Relaxed surfaces of NiTe (R-3m)

Miller indices refer to the conventional cell with roughly a = 3.9 Å, c = 20.1 Å. A slab's termination, or an adsorbate's site, needn't be the most stable one. Unless it was free, the lattice is the bulk crystal's, which may come from another functional.

A (0001) slab (4 Ni and 4 Te atoms), relaxed in r2SCAN:
8
Lattice="3.821 0 0 -1.9105 3.3091 0 0 0 24.5226" pbc="T T F"
Te 0 0 7.055
Ni 1.91 1.103 8.185
Ni 0 0 9.573
Te 1.91 1.103 10.718
Te 0 2.206 13.805
Ni 0 0 14.95
Ni 0 2.206 16.337
Te 0 0 17.468

A (0001) slab with O added as an adsorbate (12 Ni, 1 O and 12 Te atoms), relaxed in r2SCAN with the first 15 atoms held:
25
Lattice="0 6.6182 0 -5.7315 3.3091 0 0 0 24.5226" pbc="T T F"
Te 0 0 5.805
Te -1.91 3.309 5.805
Te -3.821 6.618 5.805
Ni -1.91 1.103 6.935
Ni -3.821 4.412 6.935
Ni 0 4.412 6.935
Ni 0 0 8.323
Ni -1.91 3.309 8.323
Ni -3.821 6.618 8.323
Te -1.91 1.103 9.468
Te -3.821 4.412 9.468
Te 0 4.412 9.468
Te -3.821 2.206 12.555
Te 0 2.206 12.555
Te -1.91 5.515 12.555
Ni -5.723 3.331 13.694
Ni -1.907 3.307 13.745
Ni -3.836 6.6 13.694
Ni -1.884 5.607 15.034
Ni -3.888 8.755 15.034
Ni -5.682 5.487 15.154
Te -0.003 6.529 16.232
Te -3.745 6.666 16.232
Te -2.331 3.552 16.267
O -0.734 2.63 16.796

A (0001) slab with O added as an adsorbate (12 Ni, 1 O and 12 Te atoms), relaxed in r2SCAN with the first 15 atoms held:
25
Lattice="0 6.6182 0 -5.7315 3.3091 0 0 0 24.5226" pbc="T T F"
Te 0 0 5.805
Te -1.91 3.309 5.805
Te -3.821 6.618 5.805
Ni -1.91 1.103 6.935
Ni -3.821 4.412 6.935
Ni 0 4.412 6.935
Ni 0 0 8.323
Ni -1.91 3.309 8.323
Ni -3.821 6.618 8.323
Te -1.91 1.103 9.468
Te -3.821 4.412 9.468
Te 0 4.412 9.468
Te -3.821 2.206 12.555
Te 0 2.206 12.555
Te -1.91 5.515 12.555
Ni 0 0 13.609
Ni -1.91 3.309 13.709
Ni -3.821 6.618 13.709
Ni -3.807 2.198 15.085
Ni 0 2.223 15.085
Ni -1.925 5.507 15.085
Te 0 0 16.158
Te -1.91 3.309 16.239
Te -3.821 6.618 16.239
O 0 0 17.98

A (0001) slab with O added as an adsorbate (12 Ni, 1 O and 12 Te atoms), relaxed in r2SCAN with the first 15 atoms held:
25
Lattice="0 6.6182 0 -5.7315 3.3091 0 0 0 24.5226" pbc="T T F"
Te 0 0 5.805
Te -1.91 3.309 5.805
Te -3.821 6.618 5.805
Ni -1.91 1.103 6.935
Ni -3.821 4.412 6.935
Ni 0 4.412 6.935
Ni 0 0 8.323
Ni -1.91 3.309 8.323
Ni -3.821 6.618 8.323
Te -1.91 1.103 9.468
Te -3.821 4.412 9.468
Te 0 4.412 9.468
Te -3.821 2.206 12.555
Te 0 2.206 12.555
Te -1.91 5.515 12.555
Ni -5.687 3.284 13.707
Ni -1.91 3.36 13.707
Ni -3.865 6.593 13.707
O -1.91 1.103 14.968
Ni -3.545 2.047 15.159
Ni -0.276 2.047 15.159
Ni -1.91 5.833 15.159
Te -5.433 3.137 16.279
Te -1.91 3.654 16.279
Te -4.12 6.446 16.279

A (0001) slab (12 Ni and 12 Te atoms), relaxed in r2SCAN with the first 15 atoms held:
24
Lattice="0 6.6182 0 -5.7315 3.3091 0 0 0 24.5226" pbc="T T F"
Te 0 0 5.805
Te -1.91 3.309 5.805
Te -3.821 6.618 5.805
Ni -1.91 1.103 6.935
Ni -3.821 4.412 6.935
Ni 0 4.412 6.935
Ni 0 0 8.323
Ni -1.91 3.309 8.323
Ni -3.821 6.618 8.323
Te -1.91 1.103 9.468
Te -3.821 4.412 9.468
Te 0 4.412 9.468
Te -3.821 2.206 12.555
Te 0 2.206 12.555
Te -1.91 5.515 12.555
Ni 0 0.001 13.689
Ni -1.911 3.309 13.689
Ni -3.822 6.618 13.689
Ni -0.002 2.207 15.084
Ni -1.91 5.517 15.081
Ni -3.822 8.823 15.081
Te 0 0 16.207
Te -1.914 3.311 16.207
Te -3.822 6.618 16.207

A (0001) slab with O2H added as an adsorbate (1 H, 12 Ni, 2 O and 12 Te atoms), relaxed in r2SCAN with the first 15 atoms held:
27
Lattice="0 6.6182 0 -5.7315 3.3091 0 0 0 24.5226" pbc="T T F"
Te 0 0 5.805
Te -1.91 3.309 5.805
Te -3.821 6.618 5.805
Ni -1.91 1.103 6.935
Ni -3.821 4.412 6.935
Ni 0 4.412 6.935
Ni 0 0 8.323
Ni -1.91 3.309 8.323
Ni -3.821 6.618 8.323
Te -1.91 1.103 9.468
Te -3.821 4.412 9.468
Te 0 4.412 9.468
Te -3.821 2.206 12.555
Te 0 2.206 12.555
Te -1.91 5.515 12.555
Ni 0 0 13.579
Ni -1.909 3.309 13.711
Ni -3.82 6.62 13.71
Ni -3.811 2.211 15.09
Ni -5.723 5.527 15.092
Ni -1.925 5.504 15.093
Te -0.01 6.615 16.073
Te -1.907 3.306 16.24
Te -3.816 6.628 16.238
O -0.138 6.552 18.178
O -4.735 3.916 18.73
H -5.112 4.777 18.965
